Relaxed structures from a DFT study of interstitial H near the interface of Al2O3 on GaN(0001)

They can include metastable forms and reference structures, such as a clean host or a free molecule. Learned potentials proposed many of the starting structures, and made any amorphous part.

A periodic cell (Al52Ga75H5N75O79, charge +1), relaxed in HSE06:
286
Lattice="11.4785 0 0 -0.4415 11.47 0 -0.3313 -0.3754 23.6772" pbc="T T T"
N 0.789 10.101 0.039
N 8.746 2.455 0.083
N 2.524 4.009 0.076
N 10.963 4.784 0.093
N 6.956 8.592 0.137
N 6.534 0.192 0.236
N 0.328 1.698 0.2
N 4.714 6.278 0.158
N 3.898 9.372 0.188
N 1.665 7.071 0.26
N 10.048 7.864 0.271
N 9.154 10.895 0.279
N 7.843 5.517 0.507
Ga 7.318 3.654 0.624
Ga 5.139 1.486 0.679
Ga 2.151 2.201 0.708
Ga 2.539 10.637 0.747
Ga 10.47 3.018 0.774
Ga 4.303 4.477 0.754
Ga 1.231 5.244 0.803
Ga 9.686 6.051 0.779
Ga 6.457 6.85 0.759
Ga 3.454 7.588 0.829
Ga 0.343 8.382 0.843
Ga 5.653 9.856 0.834
Ga 10.963 11.348 0.805
Ga 8.302 0.731 0.855
Ga 8.68 9.097 0.891
Ga 7.825 5.477 2.564
N 5.171 1.445 2.668
N 2.106 2.209 2.677
N 10.491 2.983 2.725
N 7.366 3.637 2.662
N 4.306 4.498 2.717
N 1.221 5.265 2.746
N 6.479 6.832 2.746
N 2.534 10.626 2.71
N 10.948 11.381 2.745
N 8.288 0.689 2.78
N 9.656 6.032 2.762
N 3.425 7.568 2.764
N 0.342 8.339 2.776
N 8.716 9.089 2.813
N 5.644 9.863 2.769
Ga 6.502 0.194 3.374
Ga 3.422 0.938 3.35
Ga 0.348 1.704 3.366
Ga 8.727 2.476 3.394
Ga 5.62 3.212 3.356
Ga 2.545 3.982 3.368
Ga 10.941 4.749 3.416
Ga 4.746 6.278 3.388
Ga 1.661 7.05 3.403
Ga 10.051 7.812 3.42
Ga 6.952 8.582 3.433
Ga 3.863 9.363 3.381
Ga 0.791 10.12 3.411
Ga 9.177 10.884 3.409
H 7.904 5.598 4.553
N 6.516 0.192 5.322
N 3.42 0.942 5.307
N 0.342 1.7 5.322
N 8.74 2.475 5.343
N 5.64 3.232 5.311
N 2.542 3.988 5.325
N 4.754 6.297 5.335
N 1.658 7.047 5.35
N 3.864 9.362 5.331
N 10.944 4.754 5.364
N 10.061 7.816 5.365
N 6.964 8.599 5.37
N 0.782 10.114 5.351
N 9.182 10.883 5.354
N 7.856 5.538 5.556
Ga 4.311 4.504 5.949
Ga 11.389 -0.078 6.002
Ga 8.287 0.679 5.977
Ga 5.179 1.449 5.962
Ga 2.101 2.205 5.982
Ga 10.51 2.966 6.002
Ga 7.394 3.698 6.003
Ga 1.233 5.263 6.005
Ga 9.673 6.048 6.049
Ga 6.486 6.844 6.02
Ga 3.421 7.577 5.968
Ga 0.349 8.334 6.004
Ga 8.744 9.1 6.002
Ga 5.627 9.885 5.975
Ga 2.542 10.635 5.984
N 8.293 0.673 7.925
N 5.173 1.455 7.904
N 2.095 2.204 7.939
N 7.411 3.738 7.936
N 4.313 4.516 7.886
N 6.531 6.828 7.943
N 3.423 7.579 7.913
N 8.764 9.095 7.945
N 5.63 9.889 7.918
N 2.532 10.633 7.929
N -0.076 -0.092 7.955
N 10.519 2.957 7.955
N 1.22 5.264 7.972
N 9.621 6.029 7.972
N 0.348 8.319 7.953
Ga 5.628 3.235 8.526
Ga 4.757 6.304 8.517
Ga 6.976 8.632 8.544
Ga 6.51 0.209 8.568
Ga 3.42 0.934 8.589
Ga 0.35 1.67 8.638
Ga 8.741 2.452 8.56
Ga 2.571 3.979 8.554
Ga 10.915 4.746 8.609
Ga 7.842 5.534 8.583
Ga 1.676 7.061 8.589
Ga 10.071 7.803 8.616
Ga 3.862 9.37 8.551
Ga 0.791 10.09 8.623
Ga 9.195 10.886 8.593
N 5.628 3.257 10.445
N 4.778 6.322 10.432
N 6.488 0.255 10.514
N 3.397 0.928 10.54
N 8.744 2.46 10.489
N 2.602 3.976 10.51
N 7.814 5.537 10.536
N 6.99 8.675 10.469
N 3.854 9.38 10.488
N 9.218 10.893 10.537
N 0.346 1.637 10.629
N 10.881 4.746 10.574
N 1.699 7.034 10.569
N 10.072 7.763 10.56
N 0.804 10.023 10.584
Ga 1.231 5.22 11.011
Ga 7.392 3.721 11.055
Ga 4.375 4.558 11.083
Ga 6.51 6.875 11.082
Ga 3.49 7.594 11.096
Ga 8.774 9.119 11.107
Ga 5.631 9.929 11.072
Ga 8.281 0.679 11.181
Ga 5.143 1.522 11.172
Ga 2.122 2.215 11.203
Ga 10.479 2.929 11.15
Ga 2.539 10.617 11.211
Ga 9.537 6.026 11.279
Ga 0.343 8.243 11.262
Ga -0.508 11.274 11.303
H 8.325 0.648 12.721
O 1.124 5.028 12.84
O 6.587 7.391 12.845
O 4.78 1.93 12.944
O 7.314 3.358 12.871
O 4.775 4.778 12.926
O 3.89 7.515 12.895
O 9.079 8.97 12.933
O 5.334 10 12.885
O 1.83 2.449 13.042
O 10.402 2.999 13.082
O 9.037 6.145 13.135
O -0.243 10.708 13.1
O 2.559 10.837 13.096
O 0.237 7.854 13.168
Al 5.601 3.296 13.735
Al 8.146 7.678 13.665
Al 0.517 3.59 13.783
Al 5.301 8.389 13.81
Al 8.728 2.889 13.873
Al 4.044 6.078 13.916
Al 0.857 6.38 13.932
Al 4.165 10.893 13.942
Al 10.577 9.201 14.07
Al 1.136 11.131 14.306
Al 2.842 2.382 14.51
O 8.668 1.331 14.764
O -0.276 5.233 14.808
O 2.443 6.202 14.762
Al 9.353 5.74 14.9
O 6.974 8.625 14.856
O 5.536 0.466 15.011
O 4.111 3.572 14.981
O 4.254 9.421 14.978
O 5.089 6.867 15.069
O 9.657 7.629 15.1
O 3.048 0.739 15.224
O 0.431 0.78 15.183
O 6.656 2.962 15.208
O 8.972 4.025 15.153
O 0.721 9.624 15.237
O 9.457 10.245 15.226
Al 10.158 0.498 15.37
O 1.358 3.144 15.359
Al 7.028 1.167 15.584
O 7.541 5.95 15.664
Al 7.972 9.641 15.937
Al 6.511 7.327 16.121
Al 7.465 4.216 16.243
Al 4.506 0.835 16.494
Al 2.437 6.493 16.506
Al 0.635 1.97 16.633
Al -0.126 5.05 16.598
O 7.257 11.089 16.551
Al 4.314 3.945 16.692
Al 4.08 9.158 16.664
O 10.347 1.425 16.852
O 9.761 5.82 16.921
O 0.766 6.479 16.901
O 2.596 8.216 16.858
Al 0.99 9.1 16.887
Al 9.63 7.611 17
O 7.983 8.277 17.08
O 6.15 1.433 17.201
O 3.814 2.359 17.283
O 5.9 4.507 17.296
O 3.234 5.207 17.414
O 5.339 8.059 17.358
O 10.783 8.891 17.434
O -0.012 3.553 17.505
O 3.982 10.751 17.466
O 8.512 3.812 17.733
Al 9.56 2.451 18.01
Al 7.144 0.356 18.067
O 1.516 1.418 18.147
O 1.553 9.857 18.479
Al 9.096 5.357 18.604
O 8.49 1.183 18.746
Al 3.259 2.311 18.953
O 9.692 7.186 18.974
Al 5.847 4.635 19.074
Al 5.073 7.686 19.067
Al 10.293 9.331 19.098
Al 1.54 -0.02 19.216
O 5.914 10.78 19.249
O -0.626 11.04 19.306
Al 0.305 3.464 19.374
O 2.126 3.685 19.352
Al 2.928 5.317 19.369
O 4.656 6.013 19.41
O 3.745 8.812 19.438
O 8.695 10.119 19.353
Al 4.093 10.652 19.358
O 10.54 2.209 19.506
O 10.689 4.946 19.458
O 1.672 6.64 19.469
O 3.394 0.601 19.602
O 7.5 5.23 19.554
Al 9.855 0.506 19.669
O 4.8 3.307 19.667
Al 1.936 8.445 19.651
Al -0.204 6.664 19.795
O 6.506 8.082 19.95
Al 7.127 9.676 19.855
O 0.101 8.498 20.069
O 1.578 -0.279 21.139
O 6.729 2.125 21.323
O 0.531 3.628 21.305
O 3.073 5.119 21.295
Al 7.606 5.151 21.338
O 3.974 10.626 21.328
O 9.308 0.635 21.401
O 3.401 2.287 21.537
Al 5.229 2.961 21.531
O 10.767 6.327 21.541
O 2.027 8.653 21.471
O 8.911 3.917 21.585
O 5.868 4.806 21.591
O 7.261 9.741 21.625
Al 3.162 0.46 21.675
O 4.825 7.647 21.744
O 10.025 9.264 21.738
O 7.999 6.855 21.763
Al 0.473 9.598 21.769
Al 8.337 2.138 21.88
Al 2.233 3.642 21.859
Al 10.603 4.535 21.884
Al 6.622 8.07 21.885
Al 4.487 5.901 21.977
Al 3.653 9.009 22.007
Al 9.62 7.532 22.126
Al 8.767 10.483 22.137
H 6.233 -0.219 22.895
H -0.023 1.302 22.858
H 1.334 6.727 22.919
N 5.231 2.866 23.625
N 3.082 0.519 23.652

A periodic cell (Al52Ga75H5N75O79, net moment 1 μB), relaxed in HSE06:
286
Lattice="11.4785 0 0 -0.4415 11.47 0 -0.3313 -0.3754 23.6772" pbc="T T T"
N 7.862 5.506 0.033
N 0.797 10.093 0.035
N 8.743 2.463 0.105
N 2.526 4.011 0.075
N 10.958 4.792 0.114
N 6.543 0.179 0.235
N 0.344 1.689 0.182
N 4.75 6.272 0.169
N 6.965 8.561 0.151
N 3.907 9.37 0.185
N 1.686 7.068 0.254
N 10.049 7.844 0.281
N 9.159 10.897 0.279
Ga 5.162 1.49 0.67
Ga 2.162 2.2 0.699
Ga 7.352 3.744 0.658
Ga 4.311 4.476 0.747
Ga 2.548 10.633 0.74
Ga 8.304 0.74 0.85
Ga 10.483 3.011 0.752
Ga 1.225 5.248 0.798
Ga 9.58 6.014 0.785
Ga 6.558 6.757 0.769
Ga 3.483 7.579 0.818
Ga 0.345 8.363 0.83
Ga 5.671 9.834 0.826
Ga 10.97 11.343 0.795
Ga 8.688 9.092 0.88
N 7.377 3.732 2.649
N 5.187 1.447 2.661
N 2.12 2.207 2.67
N 10.523 2.964 2.696
N 4.304 4.498 2.71
N 1.227 5.269 2.742
N 9.62 6.044 2.729
N 6.534 6.793 2.73
N 2.544 10.628 2.705
N 10.958 11.377 2.737
N 8.293 0.703 2.777
N 3.44 7.569 2.755
N 0.359 8.339 2.766
N 8.725 9.103 2.803
N 5.652 9.862 2.762
Ga 3.436 0.941 3.34
Ga 5.636 3.221 3.325
Ga 7.848 5.501 3.35
Ga 6.512 0.193 3.365
Ga 0.362 1.699 3.353
Ga 8.732 2.503 3.361
Ga 2.548 3.983 3.358
Ga 10.935 4.753 3.377
Ga 4.766 6.279 3.355
Ga 1.674 7.049 3.391
Ga 10.062 7.817 3.384
Ga 6.96 8.574 3.402
Ga 3.872 9.363 3.369
Ga 0.801 10.118 3.4
Ga 9.182 10.894 3.396
H 9.158 4.233 4.272
N 6.518 0.185 5.315
N 3.427 0.941 5.301
N 0.352 1.696 5.314
N 8.738 2.454 5.346
N 5.646 3.229 5.29
N 2.546 3.987 5.318
N 7.837 5.534 5.327
N 4.758 6.296 5.311
N 1.667 7.048 5.34
N 10.066 7.811 5.337
N 6.967 8.596 5.346
N 3.868 9.362 5.322
N 0.787 10.11 5.344
N 9.189 10.881 5.345
N 10.961 4.757 5.354
Ga 5.188 1.452 5.946
Ga 4.319 4.504 5.924
Ga -0.085 -0.081 5.99
Ga 8.287 0.667 5.969
Ga 2.107 2.205 5.972
Ga 10.517 2.962 5.985
Ga 7.403 3.74 5.958
Ga 1.241 5.268 5.993
Ga 9.615 6.033 5.971
Ga 6.52 6.811 5.956
Ga 3.433 7.574 5.95
Ga 0.347 8.325 5.985
Ga 8.748 9.093 5.972
Ga 5.634 9.875 5.957
Ga 2.547 10.634 5.973
N -0.071 -0.091 7.947
N 8.294 0.669 7.92
N 5.177 1.456 7.894
N 2.099 2.204 7.934
N 10.523 2.955 7.943
N 7.415 3.744 7.904
N 4.316 4.516 7.869
N 9.61 6.025 7.919
N 6.54 6.821 7.899
N 3.428 7.578 7.901
N 0.35 8.317 7.94
N 8.768 9.094 7.923
N 5.633 9.886 7.904
N 2.535 10.633 7.922
N 1.223 5.265 7.963
Ga 8.74 2.456 8.537
Ga 5.635 3.239 8.504
Ga 2.575 3.982 8.543
Ga 4.769 6.304 8.49
Ga 6.98 8.623 8.515
Ga 3.866 9.368 8.538
Ga 6.512 0.206 8.555
Ga 3.425 0.936 8.581
Ga 0.353 1.672 8.63
Ga 10.909 4.752 8.578
Ga 7.844 5.534 8.556
Ga 1.68 7.061 8.576
Ga 10.069 7.793 8.585
Ga 0.793 10.087 8.611
Ga 9.198 10.882 8.578
N 5.632 3.261 10.429
N 4.784 6.325 10.413
N 6.992 8.675 10.446
N 6.489 0.255 10.502
N 3.4 0.932 10.536
N 8.743 2.463 10.473
N 2.603 3.982 10.504
N 7.816 5.539 10.518
N 10.073 7.759 10.538
N 3.855 9.382 10.478
N 9.222 10.891 10.525
N 0.348 1.641 10.626
N 10.878 4.75 10.552
N 1.701 7.035 10.56
N 0.806 10.023 10.576
Ga 7.393 3.725 11.048
Ga 1.226 5.222 11.003
Ga 10.476 2.935 11.141
Ga 4.379 4.562 11.072
Ga 6.515 6.878 11.067
Ga 3.494 7.593 11.083
Ga 8.777 9.115 11.09
Ga 5.634 9.929 11.06
Ga 8.284 0.679 11.165
Ga 5.149 1.528 11.164
Ga 2.125 2.22 11.202
Ga 2.542 10.62 11.206
Ga 9.536 6.027 11.27
Ga 0.342 8.242 11.252
Ga -0.506 11.275 11.294
H 8.324 0.643 12.704
O 1.096 5.037 12.835
O 6.593 7.398 12.83
O 4.798 1.943 12.936
O 7.316 3.377 12.87
O 4.763 4.78 12.92
O 3.892 7.516 12.883
O 9.084 8.969 12.919
O 5.335 10.002 12.875
O 1.84 2.466 13.042
O 10.395 3.011 13.078
O 9.038 6.144 13.132
O -0.239 10.714 13.091
O 2.561 10.843 13.093
O 0.231 7.858 13.162
Al 5.602 3.309 13.743
Al 8.15 7.682 13.661
Al 0.511 3.595 13.786
Al 5.304 8.391 13.803
Al 8.722 2.91 13.883
Al 4.036 6.082 13.913
Al 0.839 6.383 13.938
Al 4.169 10.897 13.938
Al 10.578 9.212 14.066
Al 1.134 11.142 14.308
Al 2.84 2.404 14.527
O 8.656 1.338 14.747
O -0.288 5.242 14.826
O 2.434 6.206 14.754
O 6.974 8.629 14.848
Al 9.34 5.746 14.912
O 5.532 0.477 15.007
O 4.123 3.586 15.002
O 4.26 9.427 14.972
O 5.09 6.872 15.054
O 9.644 7.632 15.102
O 0.421 0.788 15.175
O 3.043 0.752 15.221
O 6.657 2.983 15.22
O 8.972 4.03 15.176
O 0.711 9.629 15.233
O 9.45 10.256 15.211
Al 10.148 0.512 15.365
O 1.354 3.149 15.353
Al 7.024 1.178 15.582
O 7.529 5.951 15.662
Al 7.971 9.645 15.932
Al 6.506 7.332 16.12
Al 7.463 4.229 16.286
Al 4.502 0.846 16.497
Al 2.427 6.496 16.502
O 7.261 11.098 16.544
Al 0.628 1.982 16.634
Al -0.156 5.076 16.628
Al 4.346 3.959 16.729
Al 4.074 9.163 16.66
O 10.33 1.46 16.831
O 2.591 8.222 16.839
O 0.751 6.51 16.886
Al 0.975 9.092 16.886
O 9.734 5.832 16.957
Al 9.617 7.615 17.02
O 7.972 8.284 17.078
O 6.152 1.438 17.197
O 3.818 2.367 17.291
O 5.33 8.06 17.348
O 5.923 4.519 17.37
O 3.232 5.218 17.409
O 10.767 8.904 17.436
O 0.002 3.568 17.506
O 3.98 10.758 17.458
O 8.509 3.827 17.769
Al 9.559 2.464 18.022
Al 7.15 0.364 18.065
O 1.502 1.403 18.122
O 1.55 9.856 18.47
O 8.497 1.186 18.745
Al 9.063 5.363 18.695
Al 3.303 2.329 18.979
O 9.697 7.221 18.997
Al 5.069 7.688 19.064
Al 10.274 9.315 19.116
Al 1.532 -0.017 19.202
Al 5.891 4.646 19.197
O 5.908 10.8 19.245
O -0.632 11.03 19.309
Al 0.311 3.474 19.378
O 2.137 3.685 19.352
O 10.708 4.965 19.447
Al 2.929 5.327 19.373
O 4.648 6.021 19.415
O 3.742 8.821 19.421
O 8.683 10.126 19.363
Al 4.09 10.658 19.355
O 10.558 2.207 19.496
O 1.672 6.65 19.456
O 3.391 0.607 19.596
Al 1.939 8.454 19.649
Al 9.859 0.509 19.677
O 4.807 3.284 19.674
O 7.536 5.21 19.703
Al -0.199 6.672 19.811
O 6.49 8.109 19.942
Al 7.112 9.697 19.87
O 0.11 8.506 20.078
O 1.58 -0.277 21.134
O 6.732 2.108 21.345
O 0.537 3.632 21.305
O 3.049 5.141 21.301
O 3.975 10.627 21.32
O 9.316 0.638 21.407
O 3.4 2.289 21.542
O 5.805 4.784 21.529
O 2.037 8.658 21.467
Al 5.237 2.954 21.556
O 8.963 3.866 21.581
Al 7.602 5.138 21.648
O 10.779 6.325 21.551
O 7.243 9.764 21.638
Al 3.163 0.46 21.673
O 8.019 6.929 21.723
O 4.827 7.649 21.744
O 10.03 9.272 21.738
Al 0.477 9.6 21.764
Al 8.345 2.143 21.898
Al 2.235 3.65 21.86
Al 10.608 4.527 21.908
Al 6.63 8.076 21.89
Al 4.478 5.903 21.984
Al 3.661 9.011 22.007
Al 9.628 7.536 22.134
Al 8.766 10.485 22.137
H -0.001 1.286 22.84
H 6.248 -0.229 22.893
H 1.351 6.719 22.914
N 3.095 0.517 23.649
N 5.255 2.872 23.643

A periodic cell (Al52Ga75H5N75O79, charge -1), relaxed in HSE06:
286
Lattice="11.4785 0 0 -0.4415 11.47 0 -0.3313 -0.3754 23.6772" pbc="T T T"
N 7.864 5.512 0.01
N 0.803 10.094 0.035
N 8.743 2.468 0.086
N 2.518 4.013 0.084
N 10.957 4.796 0.103
N 6.554 0.183 0.248
N 0.359 1.677 0.153
N 4.756 6.271 0.176
N 6.968 8.561 0.158
N 3.913 9.369 0.195
N 1.688 7.062 0.267
N 10.055 7.865 0.263
N 9.16 10.91 0.287
Ga 7.343 3.748 0.644
Ga 5.167 1.491 0.673
Ga 2.164 2.197 0.706
Ga 10.495 3.001 0.731
Ga 2.552 10.633 0.749
Ga 4.307 4.475 0.756
Ga 1.209 5.243 0.831
Ga 9.582 6.03 0.775
Ga 6.571 6.751 0.795
Ga 3.486 7.575 0.834
Ga 0.348 8.363 0.835
Ga 5.679 9.838 0.842
Ga 10.974 11.345 0.801
Ga 8.314 0.765 0.882
Ga 8.692 9.101 0.888
N 10.571 2.922 2.642
N 7.318 3.723 2.591
N 5.185 1.437 2.661
N 2.135 2.199 2.672
N 4.284 4.499 2.714
N 9.63 6.104 2.687
N 6.558 6.772 2.749
N 2.551 10.624 2.711
N 10.968 11.365 2.741
N 8.305 0.749 2.803
N 1.189 5.258 2.765
N 3.442 7.562 2.767
N 0.371 8.343 2.768
N 8.725 9.125 2.809
N 5.661 9.862 2.774
Ga 3.444 0.937 3.345
Ga 0.373 1.691 3.342
Ga 5.624 3.22 3.314
Ga 6.534 0.206 3.37
Ga 8.762 2.618 3.403
Ga 2.525 3.988 3.363
Ga 10.829 4.721 3.41
Ga 7.92 5.431 3.386
Ga 4.784 6.272 3.36
Ga 1.665 7.03 3.396
Ga 10.065 7.833 3.377
Ga 6.969 8.558 3.408
Ga 3.88 9.358 3.375
Ga 0.807 10.114 3.405
Ga 9.177 10.92 3.403
H 9.157 4.224 4.044
N 6.514 0.18 5.325
N 3.429 0.939 5.308
N 0.35 1.696 5.313
N 5.652 3.229 5.288
N 2.552 3.985 5.328
N 4.753 6.297 5.32
N 1.669 7.049 5.349
N 10.065 7.805 5.337
N 3.867 9.36 5.329
N 8.731 2.415 5.396
N 10.983 4.759 5.391
N 7.816 5.553 5.366
N 6.965 8.598 5.356
N 0.788 10.108 5.352
N 9.19 10.872 5.356
Ga 5.194 1.456 5.945
Ga 7.425 3.741 5.95
Ga 4.327 4.501 5.922
Ga 11.392 -0.078 5.988
Ga 8.285 0.657 5.984
Ga 2.103 2.206 5.969
Ga 10.501 2.968 5.977
Ga 1.243 5.266 6
Ga 9.609 6.013 5.962
Ga 6.517 6.813 5.967
Ga 3.431 7.571 5.951
Ga 0.343 8.32 5.984
Ga 8.75 9.085 5.971
Ga 5.633 9.875 5.958
Ga 2.547 10.633 5.974
N 8.29 0.656 7.944
N 5.177 1.455 7.9
N 2.099 2.202 7.939
N 7.414 3.742 7.914
N 4.317 4.514 7.875
N 9.61 6.023 7.926
N 6.533 6.826 7.919
N 3.426 7.578 7.908
N 0.348 8.315 7.945
N 8.767 9.089 7.93
N 5.63 9.885 7.913
N 2.535 10.632 7.928
N -0.072 -0.094 7.952
N 10.523 2.951 7.953
N 1.229 5.265 7.981
Ga 8.738 2.451 8.532
Ga 5.638 3.238 8.504
Ga 2.577 3.98 8.544
Ga 4.765 6.303 8.494
Ga 6.978 8.624 8.519
Ga 3.865 9.366 8.539
Ga 6.508 0.204 8.562
Ga 3.425 0.936 8.579
Ga 0.35 1.672 8.626
Ga 10.909 4.75 8.573
Ga 7.842 5.533 8.552
Ga 1.679 7.06 8.578
Ga 10.066 7.787 8.583
Ga 0.791 10.086 8.608
Ga 9.198 10.876 8.581
N 5.629 3.26 10.436
N 4.779 6.323 10.421
N 6.483 0.255 10.514
N 3.399 0.93 10.54
N 8.741 2.461 10.478
N 2.602 3.979 10.51
N 7.813 5.538 10.523
N 10.071 7.757 10.543
N 6.99 8.676 10.455
N 3.854 9.38 10.484
N 9.222 10.888 10.532
N 0.346 1.638 10.63
N 10.876 4.748 10.557
N 1.699 7.034 10.568
N 0.805 10.021 10.579
Ga 7.392 3.723 11.046
Ga 1.223 5.219 11.002
Ga 10.474 2.933 11.137
Ga 4.376 4.56 11.075
Ga 6.513 6.877 11.066
Ga 3.491 7.592 11.086
Ga 8.776 9.113 11.091
Ga 5.631 9.928 11.064
Ga 8.283 0.678 11.165
Ga 5.144 1.529 11.169
Ga 2.122 2.218 11.2
Ga 2.54 10.618 11.205
Ga 9.534 6.024 11.268
Ga 0.34 8.24 11.251
Ga -0.507 11.273 11.293
H 8.327 0.641 12.706
O 1.097 5.032 12.838
O 6.587 7.394 12.833
O 4.788 1.949 12.945
O 7.313 3.376 12.874
O 4.759 4.781 12.928
O 3.886 7.516 12.89
O 9.079 8.966 12.923
O 5.331 10 12.882
O 1.84 2.461 13.043
O 10.395 3.008 13.082
O 9.035 6.143 13.137
O -0.242 10.707 13.092
O 2.559 10.841 13.096
O 0.228 7.856 13.167
Al 5.601 3.313 13.747
Al 8.145 7.678 13.66
Al 0.513 3.588 13.785
Al 5.3 8.388 13.806
Al 8.722 2.91 13.882
Al 4.031 6.082 13.917
Al 0.836 6.379 13.938
Al 4.165 10.894 13.944
Al 10.573 9.206 14.066
Al 1.13 11.139 14.304
Al 2.846 2.401 14.523
O 8.652 1.339 14.749
O -0.29 5.242 14.83
O 2.429 6.206 14.758
O 6.971 8.627 14.85
Al 9.337 5.747 14.916
O 5.53 0.476 15.01
O 4.123 3.586 15.009
O 4.256 9.424 14.978
O 5.087 6.871 15.058
O 9.645 7.633 15.105
O 0.417 0.788 15.165
O 3.043 0.751 15.225
O 6.654 2.982 15.226
O 8.968 4.029 15.177
O 0.711 9.632 15.236
O 9.447 10.254 15.211
Al 10.145 0.509 15.36
O 1.357 3.145 15.353
Al 7.022 1.178 15.585
O 7.524 5.949 15.663
Al 7.969 9.643 15.934
Al 6.504 7.331 16.122
Al 7.461 4.228 16.292
Al 4.5 0.846 16.503
Al 2.421 6.493 16.508
O 7.258 11.096 16.544
Al 0.628 1.975 16.628
Al -0.164 5.071 16.632
Al 4.348 3.957 16.737
Al 4.07 9.161 16.666
O 10.331 1.449 16.828
O 2.584 8.22 16.839
O 0.749 6.497 16.901
Al 0.975 9.102 16.89
O 9.727 5.833 16.953
Al 9.618 7.617 17.025
O 7.97 8.281 17.076
O 6.153 1.435 17.2
O 3.82 2.366 17.3
O 5.329 8.06 17.349
O 5.925 4.517 17.379
O 3.236 5.22 17.407
O 10.767 8.908 17.436
O -0.015 3.556 17.498
O 3.98 10.757 17.459
O 8.513 3.826 17.768
Al 9.574 2.469 18.016
Al 7.155 0.365 18.067
O 1.496 1.392 18.111
O 1.551 9.859 18.47
O 8.503 1.192 18.737
Al 9.062 5.364 18.693
Al 3.313 2.335 18.995
O 9.698 7.227 18.991
Al 5.07 7.692 19.068
Al 10.272 9.315 19.121
Al 1.532 -0.015 19.202
Al 5.892 4.654 19.213
O 5.91 10.806 19.248
O 2.134 3.689 19.331
O 8.677 10.128 19.343
O -0.633 11.029 19.31
Al 0.313 3.479 19.378
O 10.716 4.973 19.424
Al 2.933 5.327 19.378
O 4.646 6.026 19.41
O 3.742 8.824 19.413
Al 4.091 10.66 19.36
O 10.565 2.207 19.495
O 1.68 6.652 19.459
O 3.392 0.606 19.59
Al 9.859 0.511 19.673
O 4.802 3.291 19.676
O 7.54 5.221 19.697
Al 1.941 8.456 19.653
Al -0.194 6.674 19.804
O 6.488 8.117 19.944
Al 7.114 9.702 19.876
O 0.114 8.505 20.073
O 1.581 -0.274 21.13
O 6.732 2.119 21.324
O 0.54 3.648 21.294
O 3.055 5.137 21.302
O 3.972 10.626 21.319
O 9.309 0.64 21.396
O 3.38 2.289 21.525
O 5.807 4.794 21.51
O 10.775 6.329 21.537
O 2.04 8.664 21.467
Al 5.235 2.957 21.564
O 8.967 3.872 21.563
O 7.248 9.768 21.64
Al 3.16 0.461 21.682
Al 7.607 5.148 21.655
O 8.024 6.943 21.711
O 4.826 7.651 21.744
O 10.031 9.291 21.721
Al 0.479 9.606 21.772
Al 8.342 2.15 21.89
Al 2.23 3.654 21.878
Al 10.609 4.533 21.914
Al 6.632 8.08 21.904
Al 4.481 5.904 21.997
Al 3.662 9.012 22.021
Al 9.631 7.55 22.124
Al 8.765 10.499 22.15
H 0.036 1.254 22.813
H 6.272 -0.226 22.908
H 1.353 6.703 22.926
N 3.1 0.515 23.648
N 5.24 2.872 23.615
